Relaxed structures: CuIr on amorphous Al2O3

The learned potential PET-MAD made the oxide and the electrode by melting and quenching. DFT then relaxed the atoms toward forces of 0.1 eV/Å.

A periodic stack of oxide and electrode (Al58Cu47Ir47O87), relaxed in r2SCAN:
239
Lattice="10.5 0 0 0 10.5 0 0 0 28.3928" pbc="T T T"
Al 2.614 6.282 0.028
Al 3.197 9.309 0.067
O 4.542 10.348 0.105
O 8.896 2.523 0.25
Al 1.672 3.131 0.412
O 0.934 6.713 0.362
O 6.535 6.807 0.471
O 9.005 8.449 0.541
Al 8.394 10.228 0.541
O 3.314 2.47 0.721
O 9.165 5.905 0.705
Al 4.772 1.38 0.839
O 0.265 3.959 1.224
Al 5.288 5.795 1.202
O 0.856 1.358 1.326
Al 7.638 7.766 1.413
O 2.395 9.102 1.544
O 3.67 6.352 1.591
O 7.028 9.375 1.639
Al 0.133 5.679 1.771
Al 9.346 2.361 1.984
O 8.657 0.674 2.082
O 5.803 1.323 2.31
O 5.968 5.014 2.606
O 8.004 3.405 2.682
Al 6.993 0.054 2.927
Al 0.94 0.938 3.015
O 1.329 6.201 3.009
O 7.56 7.019 3.02
Al 7.863 5.157 3.194
Al 3.02 6.456 3.205
Al 2.292 9.35 3.18
Al 6.571 2.544 3.339
O 9.602 5.487 3.397
O 0.025 2.314 3.558
O 0.53 9.758 3.569
O 2.591 0.585 3.704
O 3.009 8.021 4.068
O 3.543 5.118 4.236
O 6.169 9.402 4.222
O 7.339 1.24 4.304
Al 5.379 4.949 4.296
O 5.337 3.165 4.445
Al 6.745 7.727 4.399
Al 0.343 6.059 4.503
O 7.245 4.816 4.858
O 5.434 6.654 4.912
Al 0.293 2.939 5.216
Al 0.254 9.333 5.27
O 1.026 4.624 5.389
O 0.629 7.575 5.398
Al 2.659 0.771 5.513
O 7.758 7.782 5.819
Al 5.481 9.989 5.813
O 4.416 0.928 5.857
Al 8.049 1.242 5.914
O 9.181 2.702 5.886
Al 2.784 4.825 5.857
Al 2.634 8.093 5.851
O 9.389 10.232 5.938
O 1.498 1.953 5.983
O 1.89 9.709 5.962
Al 5.097 2.587 6.116
Al 7.967 3.968 6.241
O 4.399 8.685 6.351
O 3.114 6.484 6.509
O 3.861 3.705 6.649
Al 4.861 6.988 6.598
O 6.819 2.627 6.657
O 6.986 10.401 6.68
Al 8.263 9.186 6.827
O 8.711 5.189 7.213
Al 7.842 6.692 7.356
O 6.121 6.461 7.613
O 8.77 8.051 8.004
Cu 1.295 1.812 8.192
Cu 3.572 2.942 8.639
Cu 7.231 2.785 8.864
Cu 9.629 4.597 9.03
Cu 3.171 0.318 9.121
Cu 5.443 1.251 9.649
Cu 9.515 2.052 9.613
Cu 5.62 6.485 9.615
Cu 9.625 7.415 9.593
Ir 5.295 9.173 10.005
Ir 1.363 3.476 10.088
Cu 1.469 8.772 10.063
Ir 5.359 3.831 10.213
Cu 1.062 6.113 10.343
Cu 7.63 0.149 10.432
Cu 7.603 5.163 10.411
Ir 1.015 0.764 10.536
Ir 3.54 7.413 10.82
Ir 7.431 8.037 10.945
Ir 3.404 2.119 11.042
Ir 3.248 4.959 10.978
Cu 7.425 2.559 11.188
Ir 9.724 3.887 11.435
Ir 9.777 9.276 11.352
Ir 3.273 9.962 11.491
Cu 5.66 5.794 11.947
Ir 9.417 6.465 11.854
Cu 5.624 0.662 12.02
Cu 9.396 1.25 12.023
Cu 1.34 7.74 12.347
Ir 5.269 8.423 12.49
Ir 1.288 2.503 12.572
Cu 5.355 3.123 12.635
Ir 7.699 4.474 12.95
Ir 1.155 5.046 12.87
Ir 7.64 9.748 12.951
Ir 1.063 10.326 13.03
Ir 3.463 6.347 13.25
Ir 3.373 1.149 13.511
Cu 7.387 1.784 13.537
Ir 7.393 7.078 13.464
Cu 3.262 3.787 13.833
Ir 9.78 8.342 13.832
Cu 9.699 3.039 13.946
Ir 3.151 9.005 14
Cu 5.488 4.979 14.398
Ir 9.543 5.72 14.416
Cu 9.406 0.41 14.474
Ir 5.455 10.215 14.467
Cu 1.404 6.889 14.774
Ir 1.175 1.613 15.01
Cu 5.262 2.356 14.96
Ir 5.179 7.544 15.018
Ir 7.65 3.644 15.376
Cu 1.155 4.264 15.376
Ir 7.579 8.825 15.418
Ir 0.99 9.403 15.552
Cu 3.421 5.574 15.786
Ir 3.367 0.311 16.039
Ir 7.295 0.935 15.996
Ir 7.344 6.214 15.959
Cu 3.16 2.905 16.273
Ir 9.753 7.448 16.368
Ir 9.64 2.166 16.464
Cu 3.086 8.022 16.509
Cu 5.468 4.186 16.733
Ir 9.487 4.746 16.924
Ir 5.43 9.437 16.96
Ir 9.386 10.014 17.04
Ir 1.325 6.074 17.334
Cu 1.198 0.849 17.475
Ir 5.245 1.561 17.497
Ir 5.195 6.664 17.59
Cu 7.512 2.868 17.831
Cu 1.081 3.394 17.758
Ir 7.508 7.919 18.001
Cu 3.316 4.662 18.099
Ir 0.977 8.57 18.09
Cu 7.298 5.272 18.377
Ir 3.158 9.855 18.481
Ir 7.24 10.496 18.561
Cu 3.048 2.028 18.658
Cu 9.55 6.476 18.802
Ir 9.504 1.291 18.942
Cu 3.09 7.213 18.904
Cu 5.351 3.574 19.021
Cu 9.413 3.791 19.408
Cu 5.391 8.592 19.352
Ir 9.372 9.105 19.418
Cu 1.041 5.033 19.573
Cu 1.099 0.044 19.77
Cu 4.928 0.568 19.78
Cu 7.414 2.079 20.088
Al 6.506 5.926 20.553
O 1.969 6.418 20.792
Cu 3.439 8.969 20.767
O 9.651 7.919 21.212
O 4.965 5.101 21.308
O 6.027 2.199 21.488
O 6.727 7.436 21.452
O 7.455 4.781 21.672
Al 3.465 6.023 21.675
Al 0.591 7.039 21.77
Al 9.183 4.32 22
Al 5.987 3.844 22.224
Al 8.235 8.215 22.211
O 7.273 9.679 22.343
O 3.976 7.605 22.446
Al 6.405 0.706 22.455
O 10.485 5.487 22.571
Al 5.634 8.469 22.556
O 4.932 10.147 22.893
O 2.696 5.463 23.171
O 1.22 7.927 23.165
O 9.123 3.471 23.51
O 4.238 2.164 23.745
O 6.929 1.682 23.798
O 8.881 7.757 23.84
O 5.821 4.296 23.946
Al 1.135 5.078 23.926
Al 2.745 7.199 23.985
O 6.286 7.601 23.985
Al 4.126 0.394 24.248
Al 5.744 5.968 24.549
Al 8.27 2.464 24.587
O 1.393 3.491 24.733
Al 10.468 7.727 24.708
Al 2.932 2.631 24.849
O 2.482 0.875 24.882
Al 5.614 2.525 24.976
O 3.191 8.85 25.034
O 1.225 6.46 25.066
O 4.145 6.493 25.118
Al 7.683 7.845 25.27
O 0.267 9.473 25.252
O 9.613 1.606 25.446
O 5.253 0.679 25.583
O 7.858 9.664 25.625
Al 1.904 9.922 25.621
O 6.944 6.198 25.858
O 7.138 2.765 25.954
Al 0.213 2.951 25.997
O 4.111 3.185 26.04
Al 9.405 10.395 25.969
Al 4.29 7.899 26.141
O 9.388 7.465 26.31
O 5.812 8.546 26.554
Al 6.341 10.203 26.557
O 9.999 4.321 26.695
O 1.163 2.21 27.31
O 1.973 10.06 27.383
Al 6.629 5.674 27.457
O 3.35 7.702 27.633
Al 7.271 2.499 27.733
O 9.779 10.495 27.705
O 7.242 0.588 27.813
Al 4.136 3.586 27.769
O 7.502 4.329 27.981
O 4.978 5.17 27.964
Al 9.87 7.219 27.981
Al 0.81 0.665 28.111
O 2.53 4.558 28.07
Al 9.243 4.254 28.236
O 5.585 2.587 28.26

A periodic stack of oxide and electrode (Al58Cu47Ir47O87), relaxed in r2SCAN:
239
Lattice="10.5 0 0 0 10.5 0 0 0 27.8659" pbc="T T T"
O 9.798 0.774 0.038
O 2.278 1.599 0.332
O 7.021 2.276 0.301
O 6.731 7.354 0.585
O 2.097 9.646 0.633
Al 8.143 0.994 0.832
Al 2.066 7.788 0.785
Al 0.202 9.789 0.915
O 3.991 7.87 1.116
O 5.014 3.434 1.169
Al 6.841 3.947 1.179
O 0.186 2.978 1.267
Al 1.331 4.441 1.37
O 2.168 6.159 1.558
Al 2.338 0.605 1.74
O 0.437 8.113 1.682
O 10.314 5.192 2.086
Al 7.097 7.025 2.327
O 0.75 0.267 2.442
O 8.522 0.417 2.407
O 6.575 5.364 2.357
O 7.888 3.382 2.493
Al 9.615 3.608 2.512
Al 4.065 3.082 2.631
O 2.577 4.041 2.706
Al 10.405 6.818 2.732
O 3.614 1.302 2.841
Al 4.357 8.053 2.828
O 8.678 7.148 3.15
O 6.089 8.269 3.143
Al 2.58 5.741 3.21
Al 9.865 0.756 3.441
O 4.045 6.532 3.75
O 9.989 2.502 3.852
Al 6.995 4.27 3.919
O 3.561 9.256 3.863
O 5.182 3.531 3.966
O 1.193 6.505 3.978
Al 3.999 0.475 4.392
O 8.918 4.87 4.545
O 5.827 0.254 4.748
Al 6.337 9.04 4.764
O 6.707 5.89 4.893
Al 8.395 6.574 4.918
O 9.761 10.412 4.994
O 2.799 2.69 5.158
O 7.466 2.935 5.189
Al 9.236 3.305 5.271
Al 5.06 6.328 5.264
O 7.797 8.382 5.439
Al 4.31 3.433 5.559
O 9.905 7.19 5.747
O 5.069 8.084 5.708
Al 3.36 8.768 5.737
Al 1.021 6.415 5.786
Al 6.603 1.542 5.864
Al 9.453 8.886 5.937
O 3.345 0.018 6
O 1.077 4.738 6.134
O 4.347 5.057 6.174
Al 1.499 3.076 6.32
O 2.22 7.62 6.29
O 10.275 2.392 6.415
O 5.04 2.106 6.499
Al 9.63 0.768 6.678
O 7.876 0.842 6.803
O 10.124 9.713 7.328
Al 3.711 1.104 7.451
Cu 6.302 8.021 7.642
O 2.253 2.177 7.66
Cu 4.262 5.541 8.095
Cu 2.417 7.675 8.506
Cu 7.601 0.405 8.711
Cu 5.265 10.006 8.804
Cu 9.114 7.49 8.937
Cu 2.972 3.461 9.058
Cu 6.855 6.042 9.102
Cu 0.412 9.267 9.141
Cu 1.105 1.522 9.422
Cu 2.963 10.062 9.405
Ir 9.245 5.04 9.499
Ir 4.749 7.616 9.561
Cu 9.184 2.512 9.747
Cu 4.572 1.574 9.784
Ir 0.699 6.419 9.947
Ir 7.126 8.57 9.895
Cu 5.058 4.035 9.988
Cu 0.929 3.896 10.239
Ir 3.059 5.746 10.24
Ir 9.231 0.073 10.721
Ir 7.372 4.125 10.839
Ir 6.525 0.256 10.97
Ir 2.73 8.204 11.185
Ir 8.17 6.549 11.359
Ir 1.318 10.429 11.36
Ir 2.664 2.304 11.46
Ir 5.554 6.008 11.493
Ir 10.341 8.224 11.458
Cu 3.925 0.167 11.709
Cu 5.423 2.506 11.874
Ir 0.043 2.07 11.95
Ir 7.991 2.078 12.045
Cu 10.063 4.738 12.063
Ir 5.267 8.616 12.065
Ir 3.6 4.507 12.378
Ir 7.886 8.937 12.413
Ir 1.63 6.257 12.688
Cu 8.033 4.497 13.323
Ir 6.003 0.359 13.423
Ir 1.498 8.857 13.404
Cu 9.826 10.489 13.359
Ir 1.476 3.601 13.491
Ir 9.515 6.879 13.549
Cu 4.007 7.122 13.594
Ir 6.935 6.807 13.732
Ir 1.725 1.027 13.871
Cu 4.036 2.287 13.859
Ir 5.552 4.621 13.904
Ir 3.762 9.9 14.179
Ir 9.33 2.456 14.305
Ir 6.752 2.473 14.435
Cu 5.819 8.697 14.811
Ir 10.197 4.896 14.893
Ir 3.149 5.11 14.885
Cu 7.898 10.192 14.924
Cu 1.391 6.955 15.134
Ir 9.942 8.696 15.188
Cu 7.61 5.075 15.702
Cu 5.512 6.369 15.785
Cu 9.98 0.635 15.939
Ir 1.046 2.645 15.891
Ir 1.772 9.55 15.879
Cu 3.735 7.941 15.997
Cu 5.724 0.345 16.055
Ir 3.318 1.272 16.06
Ir 4.921 3.465 16.085
Ir 7.754 7.697 16.176
Cu 7.806 1.847 16.582
Ir 1.313 5.002 16.932
Ir 9.895 6.657 17.047
Ir 9.352 3.843 17.093
Ir 3.784 5.638 17.449
Cu 5.807 8.668 17.391
Cu 7.769 10.141 17.501
Ir 1.813 7.521 17.625
Ir 10.168 9.333 17.717
Cu 3.715 9.899 17.738
Ir 1.479 0.8 17.848
Ir 2.969 3.136 17.811
Cu 5.152 1.697 17.943
Ir 6.751 3.815 17.876
Cu 6.083 6.32 18.199
Cu 9.572 1.338 18.304
Cu 8.315 5.66 18.579
Cu 0.681 3.182 18.736
Cu 4.042 7.735 18.833
Cu 8.035 8.038 18.769
Cu 7.303 1.706 19.102
Cu 2.003 5.45 19.293
Cu 4.702 4.359 19.359
Cu 10.493 7.3 19.4
Cu 1.857 9.109 19.388
Cu 8.913 3.586 19.564
Al 2.547 1.175 20.027
O 4.234 1.486 20.784
O 7.788 8.235 20.757
O 7.289 0.731 20.914
O 2.003 10.207 20.936
O 9.74 0.637 21.346
O 1.962 2.408 21.252
Al 8.636 2.006 21.422
O 4.555 4.181 21.372
O 5.006 9.484 21.382
Al 8.45 9.764 21.405
Al 5.573 0.572 21.508
O 9.637 3.552 21.509
Al 3.624 2.781 21.802
Al 7.282 6.956 21.817
Al 0.58 10.142 21.88
O 5.469 6.907 21.975
Al 0.806 3.428 22.077
O 10.005 8.762 22.137
O 7.229 5.121 22.222
Al 5.453 5.21 22.381
Al 4.612 8.357 22.546
O 1.892 4.689 22.598
O 5.803 1.247 23.142
O 8.122 2.376 23.123
O 8.019 9.944 23.149
Al 8.211 4.149 23.371
O 7.912 7.318 23.435
O 3.698 2.809 23.595
O 3.12 8.451 23.574
O 0.989 10.408 23.614
O 0.566 2.672 23.736
Al 9.164 8.588 23.743
Al 3.089 4.474 23.825
Al 7.516 0.914 24.025
O 4.718 5.22 24.032
O 5.483 8.675 24.092
O 9.555 4.831 24.323
Al 1.629 8.938 24.363
Al 0.308 1.186 24.631
Al 4.912 1.818 24.6
O 0.168 8.004 24.688
Al 6.876 7.896 24.754
Al 0.5 4.027 24.863
O 7.251 4.279 24.972
O 9.181 0.706 25.131
Al 4.068 9.232 25.062
O 3.89 0.523 25.222
O 2.056 4.845 25.203
O 6.445 0.94 25.477
O 8.216 8.762 25.479
Al 5.623 4.906 25.594
O 6.468 6.613 25.928
O 2.436 9.275 25.899
O 5.004 3.205 26.025
Al 8.717 4.51 26.044
O 1.299 1.371 26.053
O 10.133 3.445 26.354
Al 0.028 7.486 26.386
Al 8.93 10.094 26.532
O 9.268 6.261 26.622
O 5.106 8.847 26.569
Al 2.75 0.47 26.738
Al 2.559 5.445 26.806
Al 5.951 10.402 26.827
O 4.295 5.889 26.857
O 1.597 6.955 27.069
Al 7.659 6.503 27.244
O 10.112 8.943 27.262
Al 0.722 2.388 27.512
O 4.651 0.778 27.645
Al 5.288 2.405 27.605
O 1.89 4.096 27.643
O 7.515 4.768 27.573
Al 5.059 7.385 27.579
O 7.49 10.197 27.643

A periodic stack of oxide and electrode (Al58Cu47Ir47O87), relaxed in r2SCAN:
239
Lattice="10.5 0 0 0 10.5 0 0 0 28.4328" pbc="T T T"
O 0.59 0.295 0.153
O 6.455 0.22 0.274
O 8.618 1.991 0.383
O 6.202 7.624 0.354
Al 7.115 9.079 0.605
Al 6.949 6.092 0.69
Al 9.877 7.386 0.786
Al 10.14 1.402 1.008
Al 3.901 6.289 1.211
Al 2.704 1.678 1.387
O 5.452 5.276 1.372
Al 2.295 8.902 1.448
O 8.47 6.606 1.638
Al 7.507 1.092 1.712
O 0.862 7.788 1.75
O 1.017 2.164 2.019
O 3.677 3.03 1.964
O 2.601 5.468 2.126
O 2.677 0.048 2.193
O 6.448 2.386 2.169
O 3.673 7.896 2.158
O 7.398 9.745 2.243
Al 5.378 3.699 2.364
O 9.252 1.044 2.518
Al 1.424 6.417 3.111
Al 2.889 3.984 3.271
Al 8.581 6.221 3.352
Al 0.009 1.666 3.531
O 10.295 5.844 3.552
O 4.562 4.439 3.819
O 7.563 4.889 3.797
Al 2.595 0.462 3.934
Al 7.281 9.26 3.925
Al 3.945 8.109 3.998
O 8.352 7.791 4.216
O 2.931 2.174 4.264
O 2.045 7.659 4.255
O 5.786 8.327 4.298
O 0.879 0.34 4.434
O 1.821 4.837 4.376
O 10.134 2.974 4.596
O 3.68 9.812 4.67
O 7.556 0.194 4.875
Al 0.165 4.706 4.996
Al 4.613 5.192 5.386
O 4.152 6.891 5.383
O 5.676 2.53 5.455
Al 7.621 4.614 5.525
Al 3.988 2.405 5.679
O 9.116 5.666 5.847
Al 6.999 1.496 5.896
Al 5.794 7.525 5.947
Al 8.854 7.469 5.9
Al 1.569 7.659 5.981
O 10.358 8.384 6.018
O 6.211 5.632 6.063
Al 0.491 10.078 6.053
O 8.128 2.984 6.285
Al 9.889 2.594 6.376
O 3.628 4.058 6.392
Al 3.695 9.922 6.483
O 2.043 9.281 6.616
O 0.579 3.859 6.677
O 7.379 8.091 6.726
O 10.268 0.95 6.844
O 3.498 1.127 6.784
O 1.688 6.237 6.945
O 5.005 8.866 7.07
Al 2.087 4.53 7.349
O 6.596 0.656 7.38
Al 6.625 9.461 7.792
Cu 4.904 3.671 8.113
Cu 2.868 1.93 8.485
Cu 0.215 0.856 8.803
Cu 7.402 3.427 9.03
Cu 1.723 6.402 8.957
Cu 5.907 1.402 9.126
Cu 7.627 7.437 9.239
Cu 3.68 8.242 9.171
Cu 4.983 5.89 9.418
Ir 9.444 9.169 9.57
Ir 2.986 4.194 9.723
Cu 2.305 0.007 9.851
Cu 1.282 8.434 10.098
Cu 8.74 1.383 10.217
Ir 9.532 4.066 10.171
Ir 7.146 9.717 10.195
Ir 9.828 6.661 10.25
Ir 1.179 2.416 10.51
Ir 5.43 3.661 10.513
Ir 7.325 5.52 10.656
Cu 5.797 7.639 10.85
Ir 4.596 9.873 10.815
Ir 3.756 1.755 10.907
Ir 3.138 6.699 11.002
Cu 0.208 0.109 11.208
Ir 1.123 4.981 11.279
Cu 6.311 1.195 11.552
Cu 7.712 3.154 11.619
Cu 8.949 8.567 12.009
Cu 2.303 9.4 12.133
Cu 3.202 3.747 12.338
Ir 5.182 5.595 12.313
Ir 0.803 7.319 12.34
Ir 10.099 3.09 12.512
Cu 9.107 5.652 12.474
Cu 6.487 9.493 12.639
Cu 8.623 0.571 12.688
Cu 1.673 1.415 12.832
Cu 4.07 0.308 13.048
Cu 7.125 7.121 13.019
Ir 5.492 2.996 13.075
Ir 4.388 8.137 13.072
Ir 2.812 6.024 13.505
Cu 0.143 9.757 13.492
Cu 7.061 4.899 14.043
Ir 7.93 2.612 14.061
Ir 1.438 3.902 14.137
Cu 6.018 0.75 14.414
Ir 9.957 7.324 14.379
Ir 8.154 9.087 14.437
Ir 3.527 2.155 14.628
Ir 2.122 8.331 14.558
Ir 9.544 4.748 14.764
Ir 5.17 6.345 14.807
Cu 10.216 2.138 14.896
Ir 1.515 0.445 15.262
Ir 5.788 8.686 15.476
Ir 3.528 4.574 15.595
Ir 3.87 10.208 15.619
Ir 5.82 3.164 15.685
Ir 1.292 6.083 15.72
Cu 7.7 6.68 15.651
Ir 8.145 0.771 15.794
Cu 10.11 9.426 15.959
Ir 1.722 2.84 16.428
Cu 8.314 3.25 16.471
Ir 3.564 7.07 16.797
Ir 1.828 8.977 17.038
Ir 5.908 0.783 17.122
Cu 10.329 1.077 17.14
Cu 9.664 7.123 17.145
Ir 7.842 9.006 17.088
Ir 10.37 4.647 17.301
Ir 4.095 2.651 17.523
Ir 5.285 5.002 17.53
Ir 5.992 7.388 17.733
Ir 7.873 5.291 17.924
Ir 2.277 0.814 17.997
Cu 2.69 4.908 18.099
Cu 4.188 9.264 18.083
Cu 1.318 6.888 18.339
Cu 6.592 2.941 18.41
Cu 10.129 9.243 18.452
Ir 8.187 0.695 18.556
Ir 1.201 3.046 18.832
Ir 9.175 2.939 18.888
Cu 8.165 7.559 19.124
Cu 6.385 9.514 19.118
Cu 4.622 0.916 19.304
Cu 3.833 6.742 19.348
Cu 0.147 0.9 19.521
Cu 9.917 5.569 19.529
Cu 2.05 9.273 19.507
Cu 6.239 5.814 19.779
Al 8.667 9.988 21.012
O 10.34 9.046 21.193
Al 8.432 2.169 21.254
O 9.526 6.109 21.344
O 3.364 6.637 21.438
O 2.447 9.701 21.395
O 9.779 0.868 21.499
O 4.801 1.409 21.611
O 7.091 3.449 21.56
O 6.75 6 21.65
O 7.365 0.622 21.701
O 1.521 1.89 21.849
O 5.249 8.848 21.785
Al 3.437 8.359 21.95
Al 0.84 10.447 21.908
O 3.799 3.694 22.018
Al 8.237 4.928 21.985
O 8.082 8.492 22.035
Al 5.516 3.064 22.116
Al 9.727 7.693 22.081
Al 5.807 0.03 22.234
Al 3.198 1.963 22.197
O 9.411 3.464 22.159
Al 6.542 7.637 22.199
Al 3.026 5.256 22.524
Al 0.528 3.124 22.685
O 1.275 4.809 22.931
O 0.211 7.475 23.599
O 8.624 5.591 23.692
O 3.126 8.124 23.666
O 0.884 10.172 23.656
O 3.192 1.395 23.876
O 5.584 2.874 23.874
Al 10.477 5.75 23.911
O 6.181 7.39 23.942
O 5.595 0.015 23.973
O 3.978 5.486 24.091
O 0.605 2.526 24.344
Al 4.412 7.206 24.479
Al 1.659 0.914 24.695
Al 1.344 8.625 24.695
Al 4.751 1.498 24.779
Al 7.377 6.289 24.821
Al 5.015 4.212 24.949
O 6.275 5.192 25.514
Al 5.828 9.599 25.534
O 0.238 5.2 25.569
O 2.275 9.923 25.675
O 4.051 2.996 25.798
O 2.029 7.241 25.908
Al 0.445 3.32 25.954
O 4.678 8.205 25.95
O 7.427 9.326 26.03
O 8.547 6.831 26.061
O 0.002 9.1 26.187
O 5.056 0.532 26.27
O 1.441 1.667 26.413
Al 8.861 8.569 26.563
O 9.347 3.555 26.716
Al 9.286 5.41 26.919
Al 2.845 2.653 26.986
Al 1.593 5.885 27.036
Al 3.24 8.021 26.979
O 1.803 4.075 27.086
Al 1.232 10.116 27.131
O 6.307 2.739 27.446
Al 5.426 1.319 27.801
Al 7.906 3.215 27.763
O 0.032 6.245 27.964
O 3.17 6.496 28.007
O 7.895 5.004 28.082
O 2.487 9.114 28.137
O 3.582 1.658 28.251
O 8.813 8.592 28.38

A periodic stack of oxide and electrode (Al58Cu47Ir47O87), relaxed in r2SCAN:
239
Lattice="10.5 0 0 0 10.5 0 0 0 27.7867" pbc="T T T"
O 9.123 5.348 0.046
O 8.21 2.805 0.137
O 5.494 2.878 0.303
O 6.05 6.272 0.511
Al 7.846 6.534 0.532
O 8.337 0.114 0.603
Al 5.156 4.736 0.578
O 3.396 4.669 0.987
O 3.828 8.1 1.04
O 4.404 0.466 1.197
Al 2.271 7.065 1.19
Al 6.936 2.813 1.34
O 0.864 5.729 1.296
O 7.508 8.181 1.335
Al 2.879 9.69 1.371
Al 5.618 7.924 1.46
Al 0.762 1.524 1.575
O 1.495 8.542 1.79
O 1.7 2.901 1.98
O 6.4 4.289 2.138
O 2.031 0.476 2.296
O 6.943 1.395 2.35
O 8.468 6.14 2.295
Al 8.551 0.295 2.394
Al 2.273 4.547 2.454
O 9.562 9.252 2.492
Al 5.429 0.532 2.614
O 9.924 1.446 2.698
Al 10.218 5.727 2.66
O 2.814 6.283 2.772
Al 8.496 7.915 2.819
O 5.65 9.334 2.796
O 5.774 6.949 3.177
Al 2.723 1.928 3.301
Al 0.645 8.81 3.382
Al 6.673 5.462 3.463
O 3.35 3.624 3.582
O 0.721 4.721 3.699
O 4.336 1.21 3.802
O 10.123 7.168 3.756
O 8.216 0.129 4.16
Al 3.254 7 4.289
O 2.159 8.431 4.331
Al 10.418 1.125 4.42
Al 5.914 8.572 4.387
O 7.737 8.122 4.463
O 1.619 1.6 4.695
O 8.091 5.25 4.707
O 0.062 9.883 4.776
O 5.73 4.723 4.926
Al 4.079 4.16 5.064
O 4.397 8.066 5.215
Al 9.223 6.533 5.279
Al 1.26 4.841 5.389
O 2.932 5.526 5.356
Al 8.915 9.351 5.367
Al 4.849 1.214 5.542
O 9.318 1.972 5.524
O 5.98 10.267 5.456
Al 7.652 0.998 5.568
O 6.488 2.297 5.63
Al 7.168 3.978 5.726
Al 2.951 9.067 5.825
O 3.87 2.721 6.07
O 3.333 0.268 6.285
O 1.076 3.381 6.337
O 0.146 5.888 6.259
O 9.428 7.945 6.29
Al 2.273 1.944 6.423
O 8.3 10.337 6.75
Al 9.858 2.866 6.961
O 8.345 3.883 7.012
O 1.985 8.163 6.958
Al 0.37 7.493 7.241
Cu 6.267 9.71 7.457
Cu 6.695 6.67 8.114
Cu 4.157 0.074 8.307
Cu 9.572 0.104 8.357
Cu 10.163 4.895 8.403
Cu 7.407 4.227 8.768
Cu 2.504 8.463 8.849
Cu 7.82 8.697 8.941
Cu 2.086 4.231 9.037
Ir 0.278 2.336 9.155
Cu 5.434 2.213 9.261
Ir 5.149 8.234 9.256
Ir 10.383 8.32 9.443
Ir 2.791 1.829 9.568
Cu 8.077 1.813 9.697
Ir 8.594 6.419 9.697
Cu 3.355 6.275 9.86
Ir 6.168 10.432 10.085
Ir 0.996 10.472 10.1
Cu 5.825 5.896 10.237
Cu 0.757 5.968 10.246
Cu 4.079 3.941 10.565
Ir 9.315 4.005 10.601
Ir 3.59 9.951 10.687
Cu 8.785 10.033 10.697
Ir 6.635 3.564 11.072
Cu 6.975 8.031 11.201
Cu 1.489 3.615 11.251
Ir 1.834 8.007 11.273
Ir 10.076 1.636 11.599
Cu 4.705 1.679 11.569
Cu 4.389 7.594 11.723
Ir 9.635 7.58 11.799
Ir 7.353 1.134 12.131
Ir 7.821 5.706 12.13
Ir 2.159 1.158 12.155
Cu 2.617 5.7 12.161
Cu 5.153 5.26 12.561
Ir 0.268 9.759 12.595
Ir 5.534 9.806 12.604
Ir 10.478 5.288 12.67
Ir 8.509 3.316 13.019
Cu 3.362 3.379 12.99
Cu 2.982 9.29 13.198
Ir 8.173 9.308 13.206
Cu 6.208 7.417 13.535
Ir 0.684 2.886 13.615
Ir 5.93 2.901 13.578
Cu 1.135 7.432 13.664
Ir 4.089 0.983 14.099
Ir 9.341 0.983 14.092
Cu 3.693 6.972 14.099
Ir 8.831 6.974 14.235
Ir 1.825 5.037 14.549
Ir 7.041 5.039 14.596
Ir 1.507 0.464 14.672
Ir 6.668 0.506 14.704
Ir 4.466 4.636 15.041
Ir 9.73 4.629 15.123
Ir 4.862 9.137 15.13
Cu 10.152 9.097 15.069
Ir 2.674 2.656 15.451
Ir 7.876 2.728 15.57
Ir 2.25 8.747 15.676
Ir 7.448 8.661 15.708
Ir 5.623 6.737 16.021
Ir 0.048 2.233 16.126
Cu 5.26 2.289 16.079
Ir 0.439 6.75 16.09
Ir 8.638 0.333 16.544
Ir 2.988 6.315 16.586
Cu 3.462 0.355 16.729
Ir 8.231 6.257 16.676
Cu 6.309 4.279 17.148
Ir 1.132 4.421 17.116
Cu 0.769 10.4 17.064
Cu 9.536 8.421 17.414
Ir 5.978 10.412 17.355
Ir 3.614 3.9 17.473
Cu 4.13 8.434 17.527
Ir 9.02 3.947 17.612
Cu 1.947 2.031 17.919
Cu 7.293 2.105 18.013
Cu 1.478 8.102 18.022
Cu 6.614 7.883 18.099
Cu 4.913 6.011 18.305
Cu 9.807 1.606 18.45
Cu 10.199 6.186 18.418
Cu 4.837 2.005 18.462
Cu 8.043 9.732 18.694
Cu 7.349 5.544 18.909
Cu 10.399 9.77 19.183
Cu 4.249 10.297 19.206
Cu 6.594 0.671 19.798
O 9.812 5.615 20.201
O 0.317 0.005 20.932
O 3.199 0.003 20.9
Al 9.358 4.175 21.085
Al 0.157 6.808 21.189
O 8.002 1.196 21.318
O 1.681 7.815 21.306
Al 1.737 9.594 21.355
O 10.463 2.805 21.534
O 7.674 3.889 21.553
Al 9.715 1.107 21.687
Al 3.853 1.321 21.838
O 5.269 2.433 21.828
O 1.311 5.458 21.935
O 9.504 7.847 21.93
O 6.701 6.793 22.119
Al 6.996 2.354 22.158
O 2.904 2.818 22.21
Al 1.377 3.677 22.289
Al 2.505 6.7 22.57
O 9.426 5.04 22.736
O 3.864 5.449 22.72
Al 4.459 3.759 22.824
Al 7.627 5.312 22.797
O 3.942 7.893 22.807
Al 8.015 7.914 22.781
Al 5.21 6.626 23.108
O 1.894 9.865 23.147
O 4.338 0.439 23.39
O 9.695 0.575 23.449
O 6.112 4.566 23.419
O 7.393 9.309 23.541
Al 3.556 9.374 23.644
O 6.927 1.599 23.868
O 1.026 3.961 23.978
Al 0.11 5.554 24
O 8.194 6.642 24.059
Al 0.695 0.071 24.245
Al 8.062 0.22 24.235
O 1.436 6.899 24.156
Al 5.253 1.447 24.546
O 4.6 3.084 24.529
O 5.572 6.541 24.872
O 1.3 1.496 25.135
Al 5.497 4.643 25.206
O 3.471 8.722 25.3
Al 0.585 3.136 25.443
Al 7.256 6.629 25.502
O 9.999 5.262 25.623
Al 1.774 7.991 25.618
O 0.863 9.535 25.643
O 9.44 2.659 25.864
O 8.223 0.065 25.995
O 7.151 4.827 25.97
O 4.971 0.63 26.103
Al 8.646 4.104 26.612
O 4.413 4.657 26.597
Al 1.667 0.672 26.683
Al 4.357 9.446 26.683
O 1.3 4.095 26.807
O 7.989 7.596 26.764
Al 8.977 1.305 27.15
O 1.597 6.986 27.078
O 2.918 2.096 27.168
Al 2.956 3.865 27.248
Al 0.367 5.613 27.247
Al 7.604 9.287 27.414
O 2.774 9.996 27.386
O 5.831 9.02 27.485
Al 4.503 1.524 27.603
O 0.277 1.132 27.714
